Relaxed point defects in Na2PbC4O8 (C2/c)

Each is one defect in a periodic cell, named by the atoms that it adds and removes. Nearby atoms may have rearranged, and its site needn't be the most stable one. Unless it was free, the lattice is the bulk crystal's, which may come from another functional.

One interstitial O atom (C24Na12O49Pb6, charge -2), loosely relaxed in r2SCAN:
91
Lattice="-5.2204 8.3346 0.1451 -5.2204 -8.3346 0.1451 -4.6294 0 12.9345" pbc="T T T"
Na -3.509 2.818 0.702
Na -8.707 0.125 0.82
O -5.565 4.064 0.836
O -5.592 -7.211 0.904
C -5.432 5.247 1.249
O -6.299 6.157 1.208
O -5.465 -1.838 1.335
O -3.194 -0.394 1.428
O -8.453 2.426 1.412
C -5.619 -6.129 1.537
O -8.275 -3.295 1.502
Na -3.264 -2.696 1.507
C -5.579 -0.612 1.669
C -4.264 -5.448 1.822
O -6.653 0.012 1.817
C -4.241 0.178 1.845
O -6.649 -5.507 1.922
C -9.277 -2.667 1.956
O -4.298 1.338 2.327
O -4.289 -4.437 2.573
O -9.226 -1.731 2.791
Pb -6.427 -3.471 3.407
Pb -6.509 2.488 3.504
O -6.881 5.024 3.493
Pb -6.354 7.34 3.61
O -3.53 -1.531 4.236
O -8.619 -4.351 4.29
O -8.657 1.264 4.265
O -6.197 -5.482 4.833
C -3.404 -2.673 4.795
C -8.605 -5.454 4.907
C -8.594 0.192 4.922
O -6.203 0.251 4.868
C -7.188 5.037 4.882
C -7.204 -0.459 5.13
C -7.227 -6.124 5.174
O -4.398 2.301 5.225
O -4.379 -3.272 5.335
O -7.144 3.776 5.425
O -9.571 -0.383 5.477
O -6.326 5.954 5.482
O -7.182 -1.633 5.604
O -7.237 -7.236 5.759
Na -4.108 0.038 5.866
Na -9.297 -2.685 5.982
Na -9.253 2.856 5.965
Na -5.796 -2.91 7.13
Na -5.869 2.712 7.056
Na -11.076 -0.232 7.262
O -7.911 -3.953 7.433
O -7.925 1.638 7.504
O -7.945 7.211 7.708
O -5.515 0.446 7.787
O -10.726 3.164 7.923
C -7.904 -5.079 7.991
C -7.912 0.507 8.052
C -7.9 6.033 8.139
C -6.519 -5.751 8.246
C -6.525 -0.181 8.206
O -8.939 -5.723 8.332
O -10.704 -2.268 8.289
O -8.917 5.321 8.399
C -6.505 5.385 8.399
O -8.929 -0.118 8.468
O -6.519 -1.332 8.719
O -6.504 4.203 8.86
O -11.736 1.496 9.031
Pb -8.724 -7.675 9.782
Pb -8.671 3.334 9.787
Pb -8.681 -2.108 9.91
O -5.682 1.489 10.571
O -10.826 4.26 10.631
O -10.87 -1.335 10.999
O -8.467 -5.714 11.194
C -5.659 2.57 11.221
O -8.386 5.298 11.234
C -10.796 5.41 11.164
O -8.467 -0.131 11.335
O -6.578 -2.256 11.357
C -10.885 -0.162 11.467
C -9.396 6.028 11.467
C -9.494 -5.078 11.579
C -9.502 0.534 11.634
O -6.66 3.152 11.715
O -11.906 0.476 11.833
O -9.356 7.183 11.956
O -9.475 -3.947 12.12
O -9.51 1.71 12.074
Na -11.611 2.744 12.455
Na -11.514 -2.95 12.588
Na -6.341 -0.322 12.551

One interstitial O atom (C24Na12O49Pb6, charge +1, atomic moments summing to 0.9 μB), loosely relaxed in r2SCAN:
91
Lattice="-5.2204 8.3346 0.1451 -5.2204 -8.3346 0.1451 -4.6294 0 12.9345" pbc="T T T"
Na -3.51 2.879 0.598
Na -3.511 -2.732 0.735
O -5.575 -1.544 0.806
Na -8.639 -0.002 0.795
O -5.616 3.94 0.995
O -5.55 -7.428 1.185
O -3.124 -0.467 1.366
O -8.412 -3.246 1.535
C -5.539 -0.489 1.472
O -8.393 2.247 1.455
C -5.565 -6.218 1.552
C -5.592 5.05 1.573
O -6.61 -5.542 1.755
C -4.194 -5.517 1.769
C -4.15 0.14 1.79
C -4.204 5.714 1.815
O -6.567 0.126 1.903
O -6.614 5.692 1.97
O -4.211 -4.417 2.384
O -4.134 1.222 2.44
O -9.414 -1.5 2.535
Pb -6.417 -3.601 3.214
Pb -6.389 2.045 3.245
Pb -6.377 7.76 3.171
O -4.686 -1.922 3.483
O -8.532 1.27 4.225
O -8.482 -4.129 4.462
O -6.168 -5.555 4.584
C -4.058 -2.316 4.555
O -5.72 5.447 4.708
O -2.965 -1.682 4.773
C -8.497 0.186 4.883
O -6.076 0.31 4.861
C -8.534 -5.261 5.035
C -7.194 -6.059 5.136
C -7.078 -0.388 5.209
C -6.47 4.736 5.247
O -4.522 -3.235 5.283
O -9.501 -0.425 5.325
O -4.343 2.571 5.4
O -7.203 -7.137 5.77
O -7.008 -1.469 5.834
O -7.155 3.948 5.774
Na -9.371 2.823 5.961
Na -4.008 0.178 6.066
Na -8.991 -2.512 6.261
Na -5.726 -2.857 7.303
Na -10.995 -0.092 7.357
Na -5.696 2.608 7.418
O -7.86 1.567 7.451
O -7.802 -3.903 7.638
O -10.763 -2.465 7.757
O -7.851 7.319 7.781
O -5.442 0.401 7.928
O -10.649 3.14 7.908
C -7.852 0.444 8.019
C -7.796 -5.058 8.136
C -6.515 5.368 8.236
C -7.865 6.126 8.168
O -8.875 -0.25 8.297
C -6.47 -0.181 8.368
O -8.823 -5.707 8.486
C -11.643 2.581 8.452
O -8.898 5.467 8.49
O -6.497 4.269 8.861
O -6.47 -1.252 9.036
O -11.62 1.499 9.098
Pb -8.693 3.43 9.815
Pb -8.645 -7.713 9.88
Pb -8.653 -2.145 9.869
O -10.908 -1.262 10.647
O -5.679 1.478 10.649
O -10.931 4.262 10.703
O -8.479 -0.168 11.233
C -5.685 2.598 11.228
O -8.496 -5.735 11.346
C -10.892 -0.193 11.318
O -8.51 5.321 11.319
C -10.921 5.338 11.363
C -9.526 -5.062 11.634
C -9.515 0.473 11.58
O -6.708 3.204 11.648
C -9.538 5.99 11.636
O -6.716 -2.423 11.702
O -11.899 0.366 11.832
O -9.525 -3.914 12.146
Na -6.388 -0.152 12.244
O -9.509 1.591 12.154
O -9.52 7.119 12.186
Na -11.603 -2.856 12.352
Na -11.608 2.656 12.412

One interstitial O atom (C24Na12O49Pb6, charge -1, atomic moments summing to 0.6 μB), loosely relaxed in r2SCAN:
91
Lattice="-5.2204 8.3346 0.1451 -5.2204 -8.3346 0.1451 -4.6294 0 12.9345" pbc="T T T"
Na -3.496 -2.707 0.713
Na -3.512 2.817 0.664
O -5.616 4.003 0.797
Na -8.712 0.064 0.898
O -5.581 -7.266 1.032
O -5.599 -1.706 1.068
C -5.544 5.165 1.269
O -6.481 6.006 1.329
O -8.373 -3.267 1.437
O -3.237 -0.445 1.359
O -8.431 2.373 1.438
C -5.603 -6.125 1.552
C -5.62 -0.568 1.613
C -4.24 -5.407 1.766
C -4.25 0.153 1.802
C -4.165 5.66 1.758
O -6.642 -5.472 1.863
O -6.658 0.048 1.979
O -4.261 -4.286 2.343
O -4.264 1.299 2.332
O -9.357 -1.69 2.693
Pb -6.444 -3.47 3.271
Pb -6.455 2.198 3.388
Pb -6.387 7.265 3.501
O -6.777 4.862 3.65
O -3.809 -1.438 4.143
O -8.604 1.254 4.238
O -8.569 -4.237 4.387
O -6.163 -5.477 4.696
C -8.561 -5.373 4.943
C -3.828 -2.398 4.928
C -8.569 0.19 4.918
O -6.165 0.274 4.92
C -6.655 4.788 4.942
C -7.183 -6.079 5.134
O -4.707 -3.229 5.232
C -7.171 -0.414 5.243
O -4.35 2.375 5.258
O -9.566 -0.401 5.404
O -6.14 5.807 5.543
O -6.997 3.724 5.568
O -7.183 -7.173 5.754
O -7.143 -1.515 5.851
Na -9.217 2.92 5.919
Na -4.053 0.177 5.967
Na -9.169 -2.603 6.178
Na -5.775 2.679 7.187
Na -5.811 -2.896 7.278
Na -11.002 -0.14 7.287
O -7.869 1.62 7.497
O -7.877 -3.941 7.574
O -7.886 7.244 7.669
O -5.456 0.441 7.876
O -10.695 3.128 7.894
C -7.856 -5.097 8.065
C -7.855 0.499 8.065
C -7.85 6.058 8.075
O -10.66 -2.237 8.275
C -6.47 -0.166 8.311
O -8.866 5.323 8.273
O -8.883 -5.764 8.384
O -8.879 -0.146 8.433
C -11.692 2.559 8.414
C -6.465 5.423 8.388
O -6.459 -1.275 8.909
O -6.46 4.26 8.89
O -11.673 1.479 9.067
Pb -8.677 3.373 9.749
Pb -8.676 -7.717 9.842
Pb -8.684 -2.121 9.903
O -5.67 1.448 10.629
O -10.87 4.273 10.581
O -10.888 -1.328 10.918
O -8.483 -5.713 11.228
C -5.673 2.559 11.227
C -10.864 5.37 11.211
O -8.452 5.355 11.155
O -8.477 -0.154 11.332
O -6.656 -2.381 11.523
C -10.889 -0.19 11.459
C -9.477 6.024 11.486
C -9.517 -5.081 11.595
C -9.513 0.513 11.625
O -6.691 3.149 11.674
O -11.903 0.415 11.9
O -9.451 7.153 12.036
O -9.513 -3.949 12.139
O -9.518 1.688 12.067
Na -11.627 2.706 12.412
Na -11.612 -2.941 12.487
Na -6.348 -0.257 12.488

Na in place of one Pb atom (C24Na13O48Pb5, charge +1), loosely relaxed in r2SCAN:
90
Lattice="-5.2204 8.3346 0.1451 -5.2204 -8.3346 0.1451 -4.6294 0 12.9345" pbc="T T T"
Na -3.487 -2.669 0.714
Na -8.723 0.067 0.801
Na -3.444 2.849 0.764
O -5.578 -7.239 1.024
O -5.552 3.938 1.012
O -5.574 -1.669 1.171
O -3.184 -0.393 1.429
O -8.348 -3.195 1.529
O -8.391 2.281 1.463
C -5.531 5.078 1.531
C -5.577 -6.09 1.558
C -5.578 -0.501 1.627
C -4.186 -5.408 1.756
O -6.567 5.754 1.828
O -6.581 -5.449 1.941
O -6.628 0.176 1.854
C -4.204 0.19 1.892
C -9.364 -2.597 1.951
O -4.142 -4.296 2.322
O -4.221 1.286 2.516
O -9.373 -1.487 2.564
Na -6.226 -3.355 2.853
Pb -6.618 2.12 3.165
Pb -6.359 7.649 3.201
O -3.222 -1.486 4.158
O -8.66 -4.207 4.293
O -8.657 1.407 4.347
O -6.255 0.222 4.714
O -6.016 5.695 4.721
O -5.933 -5.423 4.751
C -3.936 3.271 4.763
C -8.436 5.742 4.926
C -8.642 0.326 5.011
C -7.266 -0.394 5.166
C -7.036 5.078 5.154
C -6.51 -6.298 5.255
O -4.223 -3.142 5.282
O -4.435 2.405 5.371
O -9.648 -0.17 5.583
O -7.115 -7.167 5.76
O -7.237 -1.492 5.769
O -6.994 3.994 5.791
Na -4.265 -0.209 5.854
Na -9.302 -2.403 6.24
Na -9.03 3.048 6.235
Na -5.826 -2.9 7.11
O -7.946 -4.047 7.254
Na -5.858 2.665 7.439
O -7.892 7.148 7.499
Na -10.981 -0.133 7.643
O -7.887 1.612 7.635
O -5.494 0.343 7.789
O -10.754 3.129 7.839
C -7.923 -5.092 7.954
O -10.71 -2.387 8.062
C -7.893 6.018 8.055
C -6.535 -5.732 8.247
C -7.869 0.468 8.153
C -6.493 -0.238 8.297
O -8.92 5.339 8.346
O -8.937 -5.712 8.382
C -6.514 5.37 8.368
O -8.89 -0.17 8.541
O -6.479 -1.353 8.885
O -6.513 4.289 9.02
O -11.738 1.552 9.093
Pb -8.722 -7.666 9.876
Pb -8.711 3.43 9.912
Pb -8.683 -2.158 9.952
O -5.726 1.519 10.573
O -10.938 4.287 10.738
O -10.919 -1.293 10.782
C -5.716 2.602 11.227
O -8.526 -5.711 11.272
O -8.508 5.394 11.275
C -10.919 -0.186 11.392
O -8.51 -0.224 11.383
C -10.921 5.386 11.359
C -9.556 -5.056 11.611
C -9.54 6.057 11.594
O -6.708 -2.359 11.69
C -9.535 0.463 11.677
O -6.73 3.17 11.712
O -11.939 0.421 11.812
O -9.543 -3.915 12.134
O -9.53 7.2 12.109
O -9.516 1.603 12.2
Na -6.396 -0.084 12.336
Na -11.627 2.69 12.429
Na -11.631 -2.892 12.504

Na in place of one Pb atom (C24Na13O48Pb5, charge +3), loosely relaxed in r2SCAN:
90
Lattice="-5.2204 8.3346 0.1451 -5.2204 -8.3346 0.1451 -4.6294 0 12.9345" pbc="T T T"
Na -3.549 -2.251 0.391
Na -3.72 2.956 0.523
O -5.721 -7.399 0.763
Na -8.595 -0.218 0.756
O -5.653 -1.409 1.036
O -5.797 3.87 0.963
C -6.288 -6.571 1.368
O -8.597 -3.211 1.361
O -3.199 -0.21 1.432
O -8.649 2.657 1.537
C -5.77 4.986 1.533
C -5.617 -0.291 1.59
C -4.376 5.683 1.707
C -3.957 -4.753 1.875
O -6.655 0.386 1.911
C -4.223 0.353 1.893
O -6.819 -5.736 1.981
O -6.802 5.592 1.973
O -4.475 -3.836 2.374
O -9.584 -1.531 2.458
O -4.224 1.43 2.563
Pb -6.391 2.19 3.368
Pb -6.411 7.468 3.364
Na -6.045 -2.689 3.808
O -8.314 -3.848 4.307
O -3.303 -1.578 4.263
O -8.553 1.441 4.28
O -5.977 -5.683 4.703
C -8.85 -4.738 4.835
O -6.13 0.311 4.789
O -6.04 5.634 4.833
C -8.556 0.351 4.927
C -8.473 5.646 5.021
C -7.168 -0.342 5.141
O -4.176 2.702 5.21
C -6.518 -6.51 5.316
O -4.262 -3.304 5.298
C -7.061 5.007 5.267
O -9.573 -0.193 5.424
O -7.129 -1.492 5.642
O -7.091 -7.333 5.923
O -7.014 3.915 5.875
Na -4.125 -0.105 5.982
Na -9.05 2.915 6.244
Na -9.225 -2.293 6.344
Na -5.759 -2.907 7.291
O -7.87 -3.954 7.371
Na -5.829 2.643 7.501
O -7.871 1.52 7.599
O -7.887 7.098 7.593
Na -11.015 -0.179 7.818
O -5.447 0.315 7.828
O -10.714 3.08 7.811
C -7.866 -5.056 7.982
O -10.692 -2.438 8.078
C -7.832 0.37 8.097
C -7.868 5.954 8.117
O -8.889 -5.704 8.342
C -6.442 -0.262 8.345
O -8.844 -0.336 8.393
C -11.714 2.609 8.413
O -8.886 5.25 8.377
C -6.484 5.325 8.42
O -6.415 -1.324 9.029
O -6.46 4.263 9.099
O -11.701 1.593 9.165
Pb -8.681 -7.652 9.841
Pb -8.711 -2.279 9.853
Pb -8.668 3.328 9.85
O -5.692 1.628 10.466
O -10.886 4.227 10.596
O -10.955 -1.338 10.692
C -5.677 2.625 11.243
O -8.497 -5.706 11.329
C -10.933 -0.259 11.347
C -10.869 5.296 11.267
O -8.461 5.267 11.263
O -8.535 -0.364 11.363
C -9.488 5.957 11.523
O -6.658 -2.486 11.633
C -9.543 0.364 11.624
C -9.52 -5.056 11.688
Na -6.332 -0.213 11.705
O -11.938 0.345 11.814
O -6.677 3.095 11.846
O -9.478 7.118 12.01
O -9.502 1.519 12.106
Na -11.561 2.644 12.214
O -9.509 -3.958 12.305
Na -11.619 -2.907 12.52

Na in place of one Pb atom (C24Na13O48Pb5, charge -1), loosely relaxed in r2SCAN:
90
Lattice="-5.2204 8.3346 0.1451 -5.2204 -8.3346 0.1451 -4.6294 0 12.9345" pbc="T T T"
Na -3.502 -2.696 0.795
Na -3.45 2.917 0.794
Na -8.666 0.076 0.906
O -5.509 -7.244 1.019
O -5.57 -1.569 0.971
O -5.56 3.964 1.046
O -3.163 -0.398 1.365
C -5.543 -6.09 1.544
O -8.383 -3.12 1.504
O -8.355 2.365 1.511
C -5.558 -0.474 1.577
C -5.553 5.09 1.606
O -6.575 -5.45 1.841
C -4.172 -5.387 1.814
C -4.175 0.188 1.835
O -6.578 0.181 1.95
O -6.586 5.741 1.941
C -9.392 -2.566 1.998
O -4.194 -4.291 2.423
O -4.166 1.285 2.46
O -9.409 -1.469 2.631
Na -6.378 -3.737 3.391
Pb -6.379 2.129 3.381
Pb -6.379 7.728 3.382
O -3.357 -1.473 4.125
O -8.556 -4.291 4.342
O -8.598 1.282 4.299
C -3.371 -2.57 4.758
O -6.18 0.183 4.819
O -6.175 5.739 4.817
O -6.18 -5.458 4.93
C -8.584 -5.387 4.949
C -8.587 0.186 4.925
C -7.216 -6.095 5.218
C -7.203 -0.474 5.183
C -7.209 5.09 5.155
O -4.382 -3.123 5.25
O -4.403 2.367 5.251
O -9.599 -0.401 5.394
O -7.251 -7.253 5.737
O -7.2 3.966 5.72
O -7.185 -1.571 5.784
Na -4.09 0.076 5.854
Na -9.255 -2.696 5.964
Na -9.305 2.917 5.968
Na -5.793 -2.902 7.119
Na -5.778 2.668 7.158
Na -11.027 -0.108 7.31
O -7.894 1.609 7.48
O -7.902 7.165 7.525
O -7.888 -3.925 7.55
O -5.485 0.409 7.839
O -10.709 -2.377 7.974
C -7.883 0.49 8.048
O -10.698 3.194 8.015
C -7.876 -5.062 8.079
C -7.886 6.033 8.065
C -6.498 -0.179 8.299
C -6.498 5.362 8.289
O -8.904 -5.722 8.417
O -8.913 -0.155 8.41
O -8.913 5.378 8.418
C -11.712 2.6 8.464
O -6.49 -1.275 8.928
O -6.488 4.254 8.897
O -11.706 1.494 9.077
Pb -8.696 -7.668 9.849
Pb -8.693 -2.104 9.848
Pb -8.693 3.422 9.848
O -5.681 1.495 10.618
O -10.899 -1.273 10.765
O -10.898 4.253 10.8
C -5.674 2.6 11.232
O -8.482 -5.722 11.279
O -8.475 -0.154 11.284
O -8.475 5.38 11.278
C -10.889 -0.178 11.395
C -10.889 5.363 11.405
C -9.511 -5.061 11.617
C -9.504 0.49 11.647
C -9.502 6.036 11.629
O -6.678 -2.375 11.719
O -6.688 3.194 11.683
O -11.903 0.409 11.857
O -9.499 -3.924 12.145
O -9.493 1.61 12.215
O -9.487 7.169 12.167
Na -6.36 -0.104 12.381
Na -11.608 2.668 12.537
Na -11.593 -2.901 12.575

Na in place of one C atom (C23Na13O48Pb6, charge +1), loosely relaxed in r2SCAN:
90
Lattice="-5.2204 8.3346 0.1451 -5.2204 -8.3346 0.1451 -4.6294 0 12.9345" pbc="T T T"
Na -3.404 -2.676 0.767
Na -8.679 0.16 0.859
Na -3.353 2.89 0.864
O -5.555 -7.097 0.988
O -5.519 -1.54 1.019
O -5.409 3.864 1.307
O -3.085 -0.387 1.373
O -8.299 -3.108 1.498
C -5.484 -0.392 1.517
C -5.537 -6.012 1.622
O -8.373 2.411 1.556
O -6.491 0.358 1.722
C -5.445 5.057 1.706
C -4.164 -5.338 1.875
C -4.093 0.202 1.854
C -9.309 -2.537 1.991
O -6.5 5.699 1.968
O -6.56 -5.403 2.053
O -4.154 -4.24 2.498
O -4.071 1.257 2.546
O -9.321 -1.411 2.559
Pb -6.345 -3.402 3.423
Pb -6.319 2.136 3.442
Pb -6.375 7.73 3.355
O -3.389 -1.513 4.066
O -8.611 -4.261 4.298
O -8.562 1.301 4.287
C -3.37 -2.584 4.729
O -6.168 0.092 4.707
O -6.184 5.795 4.847
C -8.599 -5.361 4.914
C -8.572 0.194 4.894
O -6.196 -5.328 4.953
C -7.225 -6.052 5.124
C -7.207 -0.518 5.099
O -4.379 -3.169 5.217
C -7.204 5.113 5.15
O -4.391 2.39 5.254
O -9.585 -0.37 5.382
O -7.226 -7.259 5.46
O -7.21 -1.639 5.665
Na -4.088 0.077 5.742
O -7.182 3.976 5.687
Na -9.242 2.884 5.843
Na -9.316 -2.657 5.982
Na -5.819 -2.815 7.118
Na -5.912 2.718 7.134
Na -11.138 -0.126 7.168
O -8.089 7.016 7.413
O -7.955 -3.869 7.514
O -8.064 1.688 7.547
O -5.635 0.48 7.722
O -6.853 -5.68 8.027
C -8.07 -5.038 7.961
O -10.796 -2.297 7.989
C -7.99 5.921 8.012
C -8.028 0.538 8.054
C -6.628 -0.13 8.213
O -9.103 -5.636 8.345
C -6.548 5.407 8.325
O -9.032 -0.127 8.441
O -8.961 5.184 8.377
O -12.162 1.277 8.65
O -6.569 -1.239 8.809
O -6.443 4.358 9.033
Pb -8.941 -7.748 9.623
Pb -8.735 -2.121 9.789
Pb -8.434 3.447 10.035
Na -11.643 2.427 10.405
O -5.774 1.618 10.555
O -10.827 -1.293 10.815
O -10.691 4.19 11.104
O -8.473 -5.767 11.167
O -8.367 -0.209 11.261
O -8.347 5.498 11.27
C -10.864 -5.674 11.395
C -10.778 -0.156 11.353
C -10.753 5.38 11.538
C -9.443 -5.085 11.615
C -9.371 0.461 11.623
O -11.771 0.536 11.705
C -9.39 6.117 11.652
O -6.565 -2.357 11.758
O -6.61 3.291 11.778
O -9.404 7.272 12.132
O -9.369 -3.984 12.208
O -9.332 1.585 12.195
Na -6.313 -0.079 12.367
Na -11.484 -2.815 12.562
Na -11.317 2.444 13.08

Na in place of one C atom (C23Na13O48Pb6, charge -1), loosely relaxed in r2SCAN:
90
Lattice="-5.2204 8.3346 0.1451 -5.2204 -8.3346 0.1451 -4.6294 0 12.9345" pbc="T T T"
Na -8.373 -0.256 0.731
Na -3.48 2.99 0.716
Na -3.446 -2.988 0.769
O -4.603 -6.784 0.959
O -5.59 4.122 0.953
O -5.336 -1.743 1.098
O -8.605 -2.607 1.23
O -7.619 1.838 1.189
O -3.036 -0.284 1.299
C -8.827 2.279 1.462
C -5.655 5.187 1.608
C -5.38 -0.649 1.719
C -4.091 0.212 1.779
O -6.893 -4.639 1.897
C -9.584 -2.329 1.951
O -8.931 3.377 2.121
O -6.712 5.691 2.102
O -6.403 -0.196 2.297
O -4.187 1.36 2.3
Na -5.521 -6.004 2.828
O -9.601 -1.391 2.806
Pb -6.459 2.081 3.232
Pb -6.806 -3.189 3.307
Pb -6.529 7.633 3.533
O -3.479 -1.497 4.198
O -8.761 1.283 4.276
O -8.772 -4.194 4.481
C -3.458 -2.6 4.827
O -6.298 -5.348 4.87
O -6.263 5.777 4.946
C -8.71 -5.33 5.032
C -8.729 0.244 4.995
O -6.323 0.304 5.027
C -7.316 -6 5.235
C -7.288 5.085 5.239
O -4.453 -3.185 5.305
O -4.475 2.361 5.321
C -7.339 -0.349 5.376
O -9.744 -0.331 5.478
O -7.299 -7.14 5.775
O -7.266 3.965 5.793
Na -4.18 0.12 5.942
O -7.34 -1.411 6.048
Na -9.344 -2.609 6.132
Na -9.359 2.905 6.101
Na -5.861 -2.852 7.209
Na -5.852 2.64 7.171
Na -11.05 -0.078 7.419
O -7.919 7.161 7.491
O -7.938 -3.928 7.552
O -7.952 1.594 7.577
O -5.523 0.429 7.911
O -10.726 -2.354 8.015
O -10.742 3.207 7.967
C -7.903 6.033 8.043
C -7.914 -5.076 8.064
C -7.919 0.468 8.143
C -6.521 -5.729 8.294
C -6.516 5.37 8.297
O -8.932 -5.755 8.375
C -6.52 -0.174 8.388
O -8.929 5.372 8.373
O -8.934 -0.193 8.5
O -6.503 4.247 8.877
O -6.475 -1.265 9.02
O -11.711 1.505 9.058
Pb -8.656 3.433 9.834
Pb -8.693 -7.723 9.867
Pb -8.659 -2.223 9.9
O -5.619 1.395 10.693
O -10.87 4.286 10.695
O -10.805 -1.4 10.755
O -8.433 -5.734 11.159
C -5.616 2.538 11.239
O -8.441 5.412 11.202
C -10.81 -0.268 11.308
O -8.407 -0.259 11.3
C -10.848 5.355 11.371
C -9.459 -5.097 11.546
C -9.438 0.418 11.58
O -6.644 3.138 11.641
C -9.474 6.052 11.551
O -11.841 0.347 11.682
O -6.627 -2.442 11.766
O -9.436 -3.938 12.021
O -9.48 7.21 12.045
O -9.434 1.576 12.067
Na -11.494 2.629 12.208
Na -6.345 -0.159 12.312
Na -11.423 -3.228 12.92

Na in place of one C atom (C23Na13O48Pb6, charge -3), loosely relaxed in r2SCAN:
90
Lattice="-5.2204 8.3346 0.1451 -5.2204 -8.3346 0.1451 -4.6294 0 12.9345" pbc="T T T"
Na -3.539 2.916 0.595
Na -3.537 -2.72 0.754
Na -8.664 0.104 1.022
O -5.621 3.958 1.026
O -5.618 -1.613 1.055
O -5.62 -7.242 1.187
O -3.178 -0.49 1.339
O -8.526 2.477 1.324
O -8.431 -3.25 1.614
C -5.572 -0.489 1.615
C -5.612 5.073 1.608
C -5.639 -6.073 1.661
C -4.275 -5.335 1.783
C -4.164 0.147 1.789
C -4.221 5.714 1.884
O -6.68 -5.441 1.996
O -6.552 0.176 2.048
O -6.629 5.728 1.965
O -4.261 -4.247 2.419
O -4.083 1.268 2.368
O -9.413 -1.51 2.628
Pb -6.403 7.771 3.441
Pb -6.584 -3.504 3.513
Pb -6 2.234 3.536
O -3.372 -1.442 4.214
O -8.439 1.399 4.233
O -6.134 -5.5 4.733
O -8.478 -4.167 4.665
C -3.359 -2.555 4.811
C -8.479 0.299 4.841
O -6.169 5.753 4.791
O -6.056 0.248 4.866
C -7.192 5.092 5.138
C -7.149 -6.107 5.202
C -7.113 -0.375 5.177
O -9.52 -0.294 5.236
O -4.386 2.251 5.2
O -4.357 -3.141 5.301
O -7.122 -7.322 5.544
C -8.465 -5.298 5.453
O -7.172 3.942 5.641
O -7.137 -1.479 5.771
Na -9.26 -2.45 5.996
Na -9.281 2.879 5.979
Na -3.97 0.164 6.065
C -8.293 -4.992 7.009
Na -5.729 2.514 7.139
Na -5.723 -2.981 7.281
O -7.899 -3.85 7.376
O -7.78 1.505 7.353
O -7.724 7.287 7.572
Na -11.057 0.467 7.71
O -8.573 -5.942 7.804
O -10.624 -2.388 7.848
O -5.445 0.288 7.872
C -7.827 0.422 7.991
O -10.394 3.155 7.952
C -7.759 6.142 8.095
C -6.421 5.353 8.153
C -6.475 -0.27 8.322
O -8.898 -0.151 8.345
O -6.444 4.185 8.627
O -8.796 5.586 8.554
O -6.525 -1.349 8.972
Na -6.934 -5.24 9.238
Pb -8.957 3.251 9.446
Pb -8.936 -2.04 9.858
O -11.41 0.965 9.993
Pb -13.747 0.324 10.341
O -10.993 -1.241 10.575
O -5.622 1.399 10.854
O -10.954 4.262 10.879
O -8.474 -5.607 11.016
C -11.078 0.07 11.032
O -8.644 -0.158 11.305
C -10.843 -5.774 11.501
C -9.486 -5.02 11.516
C -10.954 5.363 11.501
O -8.555 5.385 11.461
C -9.687 0.522 11.606
C -9.577 6.037 11.75
O -6.75 -2.391 11.811
O -6.587 3.157 11.883
O -12.077 0.178 12.016
O -9.468 -3.885 12.051
O -9.603 7.21 12.248
O -9.625 1.548 12.331
Na -11.613 -2.675 12.38
Na -6.498 -0.124 12.371
Na -11.655 2.559 12.534

Na in place of one C atom (C23Na13O48Pb6, charge -2, atomic moments summing to 0.7 μB), loosely relaxed in r2SCAN:
90
Lattice="-5.2204 8.3346 0.1451 -5.2204 -8.3346 0.1451 -4.6294 0 12.9345" pbc="T T T"
Na -3.519 2.907 0.614
Na -3.499 -2.688 0.731
Na -8.683 0.042 1.014
O -5.586 -1.658 1.121
O -5.606 3.928 1.108
O -5.603 -7.23 1.21
O -3.183 -0.443 1.391
O -8.464 2.417 1.436
O -8.413 -3.213 1.575
C -5.573 -0.516 1.642
C -5.59 5.067 1.64
C -5.611 -6.064 1.678
C -4.236 -5.355 1.819
C -4.192 0.171 1.827
O -6.643 -5.419 2.022
C -9.421 -2.618 2.042
O -6.59 0.12 2.049
O -6.611 5.736 1.965
O -4.22 -4.243 2.42
O -4.168 1.293 2.405
O -9.395 -1.53 2.683
Pb -6.439 -3.414 3.396
Pb -6.302 2.165 3.37
Pb -6.399 7.742 3.434
O -3.369 -1.434 4.219
O -8.557 1.351 4.199
O -8.606 -4.214 4.374
O -6.184 -5.331 4.813
C -3.367 -2.56 4.792
C -8.559 0.269 4.849
O -6.184 5.708 4.761
C -8.579 -5.356 4.942
O -6.145 0.273 4.868
C -7.21 -6.019 5.135
O -4.407 2.315 5.103
C -7.216 5.055 5.089
C -7.182 -0.398 5.151
O -4.374 -3.135 5.274
O -9.582 -0.309 5.298
O -7.164 -7.21 5.55
O -7.218 3.884 5.541
O -7.18 -1.536 5.677
Na -9.307 -2.499 5.906
Na -3.98 0.143 6.001
Na -9.346 2.896 6.032
Na -5.794 2.539 7.023
C -8.131 -4.95 7.25
Na -5.654 -2.94 7.285
O -7.827 1.524 7.327
O -7.893 -3.758 7.407
O -7.656 7.325 7.54
Na -11.033 0.544 7.745
O -10.568 -2.425 7.816
O -5.45 0.35 7.805
O -8.497 -5.909 7.927
C -7.833 0.453 7.988
O -10.418 3.2 8.037
C -7.706 6.175 8.048
C -6.39 5.347 8.1
C -6.463 -0.226 8.278
O -8.885 -0.122 8.392
O -6.458 4.165 8.534
O -8.753 5.624 8.496
O -6.483 -1.312 8.916
Na -6.83 -5.318 9.436
Pb -8.877 3.316 9.47
Pb -8.93 -2.023 9.885
O -11.415 0.924 10.041
Pb -13.719 0.252 10.406
O -10.962 -1.282 10.598
O -5.617 1.392 10.876
O -10.919 4.235 11
O -8.447 -5.676 11.09
C -11.066 0.023 11.059
O -8.625 -0.183 11.345
O -8.543 5.458 11.399
C -10.832 -5.784 11.521
C -9.458 -5.062 11.564
C -9.679 0.48 11.645
C -10.939 5.368 11.56
O -6.743 -2.371 11.826
C -9.568 6.06 11.772
O -6.578 3.159 11.889
O -9.429 -3.927 12.098
O -12.059 0.11 12.054
O -9.604 7.215 12.311
Na -11.601 -2.705 12.367
Na -6.503 -0.099 12.394
O -9.625 1.503 12.375
Na -11.642 2.518 12.585
